Relaxed structures from a DFT study of an O vacancy near the interface of amorphous Al2O3 on bixbyite In2O3(001)

They can include metastable forms and reference structures, such as a clean host or a free molecule. Learned potentials proposed many of the starting structures, and made any amorphous part.

A periodic cell (Al44In48O137, charge +1, net moment 1 μB), relaxed in HSE06:
229
Lattice="10.1571 0 0 0 10.1571 0 0 0 26.5713" pbc="T T T"
O 6.425 3.973 0.194
O 1.954 4.497 0.266
O 3.868 9.492 0.362
In 2.683 7.775 0.925
In 0.078 4.967 1.042
In 7.87 2.684 1.105
In 7.598 7.756 1.12
In 0.207 9.83 1.055
In 5.292 0.579 1.233
In 2.708 2.787 1.245
In 5.343 5.425 1.264
O 9.306 1.233 2.093
O 1.183 6.417 2.143
O 6.31 9.097 2.12
O 4.185 4.053 2.296
O 3.998 6.793 2.322
O 1.707 9.153 2.403
O 8.756 4.13 2.473
O 6.793 6.344 2.515
O 9.064 8.657 2.466
O 3.669 1.336 2.561
O 6.499 1.726 2.629
O 1.394 3.612 2.715
In 7.82 0.115 3.31
In 2.639 5.246 3.305
In 0.47 7.751 3.627
In 5.517 7.779 3.633
In 9.959 2.663 3.651
In 4.929 2.658 3.766
In 2.66 0.118 3.96
In 7.818 5.233 4.026
O 1.316 1.654 4.795
O 6.462 3.699 4.802
O 9.111 6.799 4.804
O 4.001 8.706 4.758
O 6.782 9.194 4.849
O 8.728 1.27 4.86
O 1.735 6.334 4.884
O 3.676 4.105 5.01
O 6.325 6.47 5.205
O 1.241 9.09 5.198
O 4.086 1.32 5.286
O 9.212 4.02 5.277
In 2.603 2.645 6.135
In 0.122 0.471 6.202
In 7.758 2.685 6.213
In 5.258 4.963 6.158
In 0.15 5.576 6.214
In 2.659 7.764 6.197
In 7.754 7.785 6.199
In 5.221 9.947 6.206
O 6.33 1.358 7.182
O 1.383 4.057 7.22
O 4.052 6.315 7.246
O 9.161 9.116 7.176
O 8.702 6.332 7.544
O 3.629 9.151 7.54
O 1.705 1.281 7.558
O 9.108 1.737 7.625
O 6.64 4.118 7.562
O 1.281 6.847 7.63
O 6.394 8.742 7.617
In 7.745 0.162 8.405
In 2.557 5.379 8.511
In 0.492 2.701 8.767
In 5.614 2.671 8.82
In 4.858 7.801 8.774
In 9.91 7.799 8.779
In 2.66 0.16 9.09
In 7.742 5.256 9.1
O 9.104 3.676 9.85
O 6.396 6.828 9.846
O 6.795 1.282 9.95
O 3.995 1.792 9.856
O 1.315 8.765 9.885
O 8.709 9.221 9.931
O 1.689 4.149 9.978
O 3.613 6.44 9.983
O 1.257 1.374 10.336
O 6.375 4.073 10.31
O 9.172 6.443 10.324
O 4.073 9.2 10.309
In 5.181 0.55 11.343
In 7.792 2.724 11.301
In 0.116 4.9 11.323
In 5.243 5.618 11.303
In 7.712 7.806 11.297
In 2.676 7.865 11.337
In 0.112 10.015 11.308
In 2.671 2.699 11.352
O 4.121 4.055 12.157
O 6.281 9.154 12.226
O 9.171 1.385 12.373
O 1.224 6.45 12.352
O 6.408 1.828 12.628
O 8.744 4.135 12.638
O 6.794 6.376 12.605
O 9.089 8.787 12.628
O 1.34 3.665 12.735
O 4.023 6.889 12.686
O 1.669 9.223 12.659
O 3.62 1.319 12.815
In 7.663 0.141 13.441
In 2.723 5.286 13.391
In 0.378 7.764 13.803
In 4.915 2.74 13.87
In 9.991 2.737 13.928
In 5.511 7.748 13.946
In 7.863 5.317 14.162
In 2.559 0.073 14.293
O 3.796 4.234 14.801
O 8.906 6.993 14.856
O 6.981 8.956 14.878
O 4.166 9.062 14.975
O 1.054 1.416 15.072
O 6.711 3.574 15.09
O 8.672 1.131 15.195
O 5.803 1.245 15.198
O 6.101 6.138 15.248
O 9.337 4.171 15.326
O 2.15 6.284 15.253
O 1.1 8.912 15.427
Al 7.249 2.006 15.794
Al 8 8.075 15.953
Al 4.781 0.139 16.086
Al 10.14 0.174 16.092
O 3.338 1.163 16.232
Al 6.032 4.742 16.268
Al 3.052 4.92 16.286
O 1.592 3.864 16.413
Al 1.918 2.089 16.726
Al 0.047 4.766 16.724
Al 1.672 7.277 16.682
O 9.139 9.062 16.919
O 4.626 4.092 17.114
O 0.104 6.498 17.188
O 7.464 4.875 17.399
O 7.064 7.6 17.36
O 0.643 1.07 17.527
O 7.3 2.061 17.559
O 2.848 6.108 17.644
O 5.572 9.897 17.583
O 1.463 8.489 18.022
O 9.764 3.931 18.317
Al 7.999 3.469 18.421
Al 7.593 6.321 18.407
Al 9.863 8.139 18.359
O 2.455 2.773 18.461
Al 4.174 3.204 18.562
Al 5.857 8.296 18.58
Al 6.508 0.815 18.72
O 4.144 7.99 18.974
Al 0.764 0.702 19.269
O 5.011 1.815 19.38
Al 1.1 3.583 19.353
Al 3.374 6.223 19.398
O 6.213 6.594 19.405
O 8.905 6.954 19.448
Al 2.6 8.707 19.351
O 6.821 9.41 19.595
O 9.744 9.537 19.602
O 6.936 3.908 19.727
O 4.294 4.567 19.656
O 2.461 0.258 19.764
O 7.719 1.447 20.043
O 0.304 2.188 20.163
O 1.892 4.862 20.266
O 2.119 7.316 20.302
Al 5.946 5.313 20.599
Al 8.242 9.834 20.653
Al 3.932 1.017 20.775
Al 6.489 2.568 20.919
O 4.29 6.262 21.215
Al 8.571 6.782 21.253
Al 3.686 4.245 21.415
O 3.1 2.478 21.512
Al 9.261 2.264 21.554
Al 1.672 6.16 21.638
O 5.532 1.23 21.736
O 7.312 5.679 21.739
O 5.449 3.949 21.791
O 7.902 8.372 21.793
O 3.744 9.499 21.783
O 9.182 0.535 22.013
O 10.061 6.118 21.998
O 7.758 2.944 22.112
Al 3.992 7.72 22.193
O 0.149 3.386 22.498
O 2.498 4.673 22.703
Al 1.827 2.858 22.81
O 2.409 7.346 22.866
O 1.501 0.977 22.955
Al 6.944 4.242 23.081
Al 2.946 0.004 23.209
Al 6.943 8.307 23.329
Al 0.014 0.084 23.398
Al 9.972 4.955 23.392
Al 5.732 1.2 23.478
O 5.228 7.732 23.487
O 0.128 8.581 23.959
O 6.901 10.03 23.977
O 4.116 0.928 24.137
O 6.167 2.736 24.179
O 8.444 4.694 24.161
O 6.133 5.387 24.185
O 7.956 7.411 24.435
Al 1.77 7.707 24.535
O 1.653 3.151 24.597
O 0.867 5.875 24.566
O 2.506 9.357 24.663
O 9.497 1.054 24.784
Al 4.838 6.361 24.893
Al 2.326 4.856 25.142
Al 7.51 5.837 25.226
O 4.108 4.598 25.311
Al 7.93 0.352 25.367
Al 9.464 7.791 25.389
O 3.148 6.827 25.466
Al 0.471 2.253 25.573
Al 5.261 3.276 25.578
Al 3.227 0.481 25.753
O 6.036 6.721 26.298
O 0.884 8.083 26.335
O 8.621 9.155 26.313
O 4.212 2.016 26.447
O 1.589 1.177 26.542
O 6.955 1.156 26.528
O 8.799 6.351 26.532
O 9.587 3.222 26.563

A periodic cell (Al88In96O275, charge +2), relaxed in HSE06:
459
Lattice="10.1571 10.1571 0 -10.1571 10.1571 0 0 0 26.5713" pbc="T T T"
O -0.567 3.228 0.002
O -3.715 3.994 0.17
O -3.745 14.117 0.219
O 1.948 14.652 0.248
O 1.953 4.502 0.293
O -6.294 9.49 0.374
O 3.87 9.498 0.359
In -7.476 7.763 0.932
In 2.682 7.796 0.93
In 0.065 4.979 1.049
In -2.296 2.692 1.101
In -2.562 7.759 1.134
In 7.601 7.757 1.121
In 0.207 9.841 1.064
In -2.285 12.836 1.12
In 0.085 15.111 1.053
In 0.204 19.983 1.06
In -4.864 10.726 1.246
In 5.288 10.749 1.235
In 2.708 12.949 1.233
In 2.703 2.784 1.263
In -4.811 5.433 1.263
In 5.338 5.425 1.269
O -0.859 1.233 2.088
O 1.17 6.428 2.15
O -3.851 9.09 2.141
O 6.31 9.104 2.113
O -0.85 11.394 2.11
O 1.189 16.571 2.139
O 4.189 14.202 2.244
O -6.157 6.792 2.334
O 3.993 6.799 2.32
O -5.978 14.219 2.33
O -8.455 9.145 2.404
O 1.709 9.169 2.414
O -1.414 4.134 2.482
O -3.363 6.34 2.527
O -1.095 8.664 2.473
O -1.405 14.286 2.478
O -3.371 16.506 2.518
O -1.094 18.813 2.472
O -6.489 11.492 2.576
O 3.663 11.501 2.556
O -3.662 11.879 2.648
O 6.495 11.895 2.625
O 1.4 3.612 2.744
O 1.375 13.776 2.686
In 2.627 5.264 3.291
In -2.337 10.27 3.324
In 7.814 10.281 3.308
In 2.647 15.391 3.313
In -0.222 2.665 3.639
In 0.467 7.77 3.633
In 5.515 7.799 3.624
In 0.472 17.896 3.633
In -4.641 7.755 3.662
In -0.18 12.824 3.675
In -5.231 12.808 3.778
In 4.913 12.837 3.764
In -7.496 10.251 3.956
In 2.656 10.318 3.984
In -2.334 15.399 4.019
In -2.367 5.221 4.057
O 1.286 1.619 4.754
O -1.046 6.8 4.801
O -6.156 8.72 4.76
O 4.003 8.71 4.761
O 6.784 9.198 4.848
O 1.339 11.854 4.842
O 6.452 13.837 4.827
O -3.709 13.866 4.814
O -1.052 16.959 4.811
O 1.75 6.342 4.884
O -3.38 9.193 4.864
O -1.426 11.428 4.869
O 8.72 11.429 4.863
O 3.662 14.284 4.916
O 1.717 16.496 4.88
O 3.672 4.096 5.06
O -3.837 6.435 5.237
O 6.324 6.491 5.195
O -8.915 9.085 5.207
O 1.244 9.105 5.198
O -0.918 4.018 5.279
O -6.085 11.498 5.31
O 4.091 11.478 5.286
O -0.987 14.185 5.274
In 2.525 2.643 6.058
In -4.896 15.158 6.125
In 0.108 0.454 6.195
In -2.388 2.69 6.233
In 0.152 5.591 6.2
In -7.5 7.755 6.213
In -2.411 7.773 6.204
In 2.666 7.784 6.188
In 7.758 7.791 6.2
In -4.946 9.95 6.212
In 5.23 9.96 6.207
In 0.147 10.656 6.217
In -2.408 12.837 6.205
In 2.685 12.857 6.232
In 5.216 15.053 6.242
In 0.149 15.726 6.228
O 1.43 4.076 7.222
O -6.071 6.437 7.197
O -0.988 9.127 7.168
O -3.837 11.527 7.2
O 6.344 11.503 7.188
O 1.265 14.194 7.207
O -0.99 19.257 7.183
O 4.042 6.269 7.272
O -1.42 6.358 7.549
O 3.638 9.136 7.546
O -6.528 9.194 7.537
O -8.435 11.47 7.535
O -1.48 16.471 7.544
O -1.02 1.717 7.628
O -3.361 4.117 7.555
O 1.279 6.881 7.61
O 6.395 8.731 7.619
O -3.755 8.759 7.622
O 1.703 11.42 7.585
O -1.076 11.904 7.634
O -3.632 14.272 7.592
O 1.307 16.96 7.645
O 4.022 13.823 7.678
In -2.391 10.3 8.398
In 7.744 10.322 8.414
In 2.678 15.4 8.44
In 2.5 5.448 8.54
In 0.505 2.7 8.763
In -5.3 7.796 8.753
In -0.248 7.812 8.777
In 4.866 7.798 8.782
In 0.491 12.861 8.765
In 5.566 12.863 8.783
In -0.216 17.931 8.772
In -4.427 12.781 8.886
In -2.394 5.248 9.09
In -7.482 10.331 9.072
In 2.668 10.315 9.111
In -2.412 15.414 9.114
O -3.745 6.835 9.832
O -6.135 12.007 9.781
O -1.025 3.669 9.857
O 6.398 6.815 9.854
O 1.327 8.748 9.893
O -1.434 9.214 9.936
O 8.724 9.211 9.925
O 6.79 11.451 9.936
O 4.008 11.885 9.924
O -1.063 13.827 9.852
O 1.329 18.934 9.87
O 1.705 4.153 9.968
O 3.621 6.427 9.995
O -3.314 11.39 9.993
O 1.699 14.289 9.977
O 3.628 16.575 9.954
O 1.296 1.375 10.325
O -3.783 4.074 10.295
O -0.969 6.434 10.322
O -6.077 9.22 10.302
O 4.084 9.166 10.317
O 1.243 11.523 10.349
O -3.757 14.219 10.34
O -0.975 16.595 10.323
In -2.376 2.719 11.279
In 2.692 2.705 11.339
In 0.116 4.891 11.33
In -4.909 5.614 11.281
In 5.257 5.619 11.32
In -7.473 7.845 11.302
In -2.437 7.795 11.293
In 7.729 7.806 11.295
In 0.121 10.006 11.317
In 5.191 10.704 11.337
In 2.68 12.845 11.349
In -2.328 12.876 11.338
In 0.147 15.052 11.304
In 0.129 20.167 11.298
In 2.687 7.862 11.351
In -4.963 10.688 11.359
O -3.864 9.142 12.236
O 6.292 9.148 12.221
O -6.025 14.209 12.154
O 4.133 14.207 12.155
O 1.24 16.604 12.34
O -0.973 1.38 12.351
O 1.231 6.441 12.355
O -0.972 11.534 12.4
O -1.415 4.122 12.633
O -3.358 6.366 12.599
O -1.062 8.778 12.63
O -8.47 9.213 12.643
O -3.74 11.981 12.631
O 6.422 11.978 12.631
O -1.383 14.299 12.643
O -3.347 16.531 12.607
O -1.052 18.942 12.625
O 1.349 3.656 12.722
O -6.126 6.889 12.669
O 4.034 6.88 12.696
O 1.676 9.213 12.67
O 1.357 13.819 12.739
O -6.521 11.473 12.786
O 3.624 11.471 12.838
In 2.725 5.279 13.393
In 7.677 10.296 13.431
In 2.74 15.44 13.382
In -2.481 10.286 13.453
In 0.385 7.757 13.809
In 0.395 17.914 13.794
In -0.166 2.728 13.916
In -4.638 7.739 13.938
In -5.231 12.892 13.873
In -0.14 12.898 13.938
In 4.922 12.892 13.866
In 5.523 7.75 13.951
In -2.291 5.309 14.157
In -2.279 15.473 14.165
In -7.593 10.221 14.281
In 2.568 10.228 14.301
O 3.798 4.223 14.798
O 3.811 14.396 14.8
O -1.248 6.987 14.855
O -3.174 8.948 14.884
O 6.997 8.956 14.873
O -1.237 17.149 14.853
O -5.983 9.061 14.963
O 4.175 9.055 14.983
O 1.064 1.412 15.06
O -3.439 3.571 15.088
O 1.061 11.566 15.081
O -3.438 13.728 15.089
O -4.049 6.136 15.245
O 6.11 6.133 15.246
O -1.478 11.279 15.206
O 8.681 11.289 15.186
O -4.344 11.398 15.196
O 5.806 11.399 15.202
O 2.154 16.439 15.248
O -0.808 4.168 15.316
O 2.157 6.28 15.252
O -0.816 14.321 15.335
O 1.107 8.905 15.434
O 1.107 19.068 15.419
Al -2.898 12.16 15.797
Al 7.255 12.158 15.791
Al -2.153 8.066 15.957
Al 8.013 8.074 15.951
Al -0.007 0.172 16.085
Al -5.368 10.29 16.081
Al -0.013 10.325 16.099
Al 4.786 10.294 16.091
O -6.81 11.319 16.218
O 3.342 11.313 16.244
Al -4.123 4.738 16.264
Al 3.058 4.916 16.286
Al -4.115 14.897 16.27
Al 3.057 15.073 16.282
O 1.599 3.861 16.41
O 1.599 14.016 16.411
Al 1.927 2.087 16.718
Al 0.052 4.762 16.718
Al 1.678 7.276 16.682
Al 1.923 12.241 16.733
Al 0.054 14.918 16.729
Al 1.677 17.43 16.679
O -1.013 9.053 16.922
O -1.008 19.22 16.915
O -5.524 14.248 17.112
O 4.631 14.247 17.114
O 0.11 6.493 17.186
O 0.108 16.652 17.187
O -2.69 4.872 17.396
O -3.09 7.596 17.363
O 7.074 7.599 17.356
O -2.685 15.029 17.402
O 0.653 1.068 17.519
O 0.646 11.222 17.533
O 2.854 6.106 17.643
O -4.582 9.896 17.582
O 5.58 9.894 17.585
O -2.854 12.218 17.562
O 7.309 12.214 17.556
O 2.852 16.263 17.641
O 1.468 8.484 18.027
O 1.469 18.645 18.017
O -0.389 3.927 18.311
O -0.387 14.086 18.323
Al -2.154 3.467 18.418
Al -2.562 6.315 18.41
Al -0.289 8.133 18.363
Al -2.153 13.624 18.426
Al -2.554 16.478 18.406
Al -0.288 18.298 18.359
O 2.463 2.771 18.457
O 2.459 12.93 18.465
Al -4.297 8.294 18.581
Al 5.864 8.294 18.58
Al -5.977 13.36 18.562
Al 4.178 13.36 18.563
Al -3.646 10.971 18.722
Al 6.515 10.97 18.72
O -6.01 7.988 18.974
O 4.15 7.987 18.974
Al 1.105 3.584 19.346
Al -7.553 8.707 19.348
Al -9.387 10.862 19.265
Al 0.766 10.854 19.274
Al 3.374 6.218 19.398
O -3.941 6.594 19.408
O 6.222 6.593 19.403
Al 2.608 8.706 19.353
O -5.142 11.971 19.384
O 5.015 11.97 19.379
Al 1.105 13.737 19.36
Al 3.376 16.378 19.397
O -1.245 17.113 19.449
O -1.248 6.947 19.451
O -3.334 9.409 19.597
O 6.83 9.408 19.595
O -0.411 9.532 19.606
O -0.406 19.697 19.6
O -3.217 3.908 19.725
O 4.3 4.565 19.657
O -3.216 14.064 19.732
O 4.298 14.725 19.656
O -7.691 10.415 19.763
O 2.466 10.414 19.765
O -2.434 11.603 20.047
O 7.723 11.604 20.043
O 0.31 2.191 20.16
O 0.307 12.341 20.166
O 1.894 4.867 20.256
O 2.126 7.317 20.307
O 1.897 15.02 20.269
O 2.121 17.474 20.301
Al -4.209 5.312 20.6
Al -4.206 15.471 20.601
Al -1.913 9.83 20.657
Al 8.249 9.835 20.653
Al -6.223 11.173 20.779
Al 3.937 11.174 20.774
Al -3.666 12.724 20.923
Al 6.494 12.726 20.919
O -5.867 6.262 21.217
O 4.297 6.26 21.215
Al -1.583 6.78 21.256
Al -1.584 16.942 21.253
Al 3.693 4.243 21.416
Al 3.688 14.403 21.416
O -7.053 12.635 21.515
O 3.102 12.635 21.51
Al -0.889 2.267 21.555
Al 1.675 6.157 21.638
Al -0.898 12.417 21.555
Al 1.675 16.32 21.638
O -2.842 5.676 21.74
O -4.623 11.387 21.742
O 5.536 11.387 21.735
O -2.842 15.837 21.742
O -2.253 8.369 21.797
O 7.906 8.374 21.794
O -6.413 9.503 21.789
O 3.747 9.496 21.782
O -4.703 14.105 21.794
O 5.452 14.105 21.79
O -0.092 6.117 22.003
O -0.976 10.689 22.016
O 9.19 10.694 22.013
O -0.094 16.277 21.996
O -2.393 2.946 22.11
O -2.399 13.097 22.119
Al -6.164 7.722 22.194
Al 3.994 7.717 22.194
O 0.154 3.387 22.503
O 0.148 13.544 22.492
O 2.5 4.673 22.695
O 2.5 14.828 22.705
Al 1.833 2.865 22.818
Al 1.826 13.012 22.806
O 2.411 7.344 22.869
O 2.411 17.506 22.867
O -8.651 11.142 22.965
O 1.5 11.13 22.952
Al -3.209 4.243 23.082
Al -3.212 14.397 23.086
Al -7.207 10.167 23.217
Al 2.945 10.157 23.206
Al -3.211 8.305 23.336
Al 6.944 8.311 23.329
Al 0.018 0.09 23.402
Al -0.181 4.955 23.4
Al 0.013 10.239 23.401
Al -0.184 15.113 23.389
O -4.928 7.734 23.488
O 5.23 7.731 23.489
Al -4.421 11.357 23.485
Al 5.733 11.358 23.477
O 0.128 8.58 23.965
O -3.254 10.029 23.984
O 6.903 10.033 23.977
O 0.13 18.743 23.961
O -6.037 11.088 24.148
O 4.115 11.085 24.13
O -1.71 4.693 24.167
O -4.022 5.39 24.184
O -3.989 12.892 24.19
O 6.169 12.894 24.174
O -1.711 14.853 24.161
O -4.023 15.542 24.192
O -2.2 7.408 24.444
O -2.199 17.572 24.435
Al 1.77 7.707 24.537
Al 1.772 17.867 24.538
O 1.654 3.163 24.608
O 0.87 5.875 24.576
O 1.646 13.305 24.59
O 0.868 16.036 24.559
O -7.649 9.36 24.669
O 2.509 9.355 24.663
O -0.658 1.06 24.789
O -0.663 11.21 24.787
Al -5.319 6.363 24.892
Al 4.84 6.361 24.899
Al 2.324 15.011 25.129
Al 2.327 4.865 25.17
Al -2.65 5.831 25.237
Al -2.641 16.001 25.224
O 4.109 4.597 25.329
O 4.106 14.757 25.297
Al -0.694 7.795 25.398
Al -2.228 10.509 25.376
Al 7.93 10.512 25.369
Al -0.69 17.951 25.391
O 3.147 6.824 25.472
O 3.15 16.989 25.468
Al 0.472 2.258 25.58
Al 0.468 12.412 25.573
Al -4.898 13.427 25.592
Al 5.264 13.442 25.572
Al 3.229 10.643 25.747
Al -6.931 10.637 25.764
O -4.122 6.728 26.299
O 6.037 6.719 26.303
O 0.885 8.088 26.342
O -1.536 9.156 26.323
O 8.621 9.157 26.315
O 0.884 18.242 26.337
O 4.216 12.176 26.436
O -1.36 6.354 26.542
O -3.203 11.308 26.542
O 1.589 11.336 26.537
O 6.954 11.319 26.525
O -5.95 12.171 26.464
O -1.358 16.51 26.532
O -8.569 11.339 26.552
O -0.578 13.374 26.564
